Relaxed crystal structures

Co2C (Pnnm), relaxed in r2SCAN:
{"group": "Pnnm", "cell": {"a": 4.293, "b": 4.41, "c": 2.855}, "sites": [["Co", "4g", 0.2591, 0.3469, 0], ["C", "2a", 0, 0, 0]]}

TiMnCo2C (P4/mmm), relaxed in r2SCAN:
{"group": "P4/mmm", "cell": {"a": 2.997, "c": 6.37}, "sites": [["C", "1a", 0, 0, 0], ["Ti", "1c", 0.5, 0.5, 0], ["Co", "2g", 0, 0, 0.2897], ["Mn", "1d", 0.5, 0.5, 0.5]]}

MnCo2NiC (P4/mmm), relaxed in r2SCAN:
{"group": "P4/mmm", "cell": {"a": 3.783, "c": 3.733}, "sites": [["Mn", "1a", 0, 0, 0], ["Ni", "1c", 0.5, 0.5, 0], ["Co", "2e", 0, 0.5, 0.5], ["C", "1d", 0.5, 0.5, 0.5]]}

ScMnCo2C (P4/mmm), relaxed in r2SCAN:
{"group": "P4/mmm", "cell": {"a": 3.203, "c": 6.133}, "sites": [["C", "1a", 0, 0, 0], ["Sc", "1c", 0.5, 0.5, 0], ["Co", "2g", 0, 0, 0.2952], ["Mn", "1d", 0.5, 0.5, 0.5]]}

MnCo2CuC (P4/mmm), relaxed in r2SCAN:
{"group": "P4/mmm", "cell": {"a": 3.787, "c": 3.82}, "sites": [["Mn", "1a", 0, 0, 0], ["Cu", "1c", 0.5, 0.5, 0], ["Co", "2e", 0, 0.5, 0.5], ["C", "1d", 0.5, 0.5, 0.5]]}
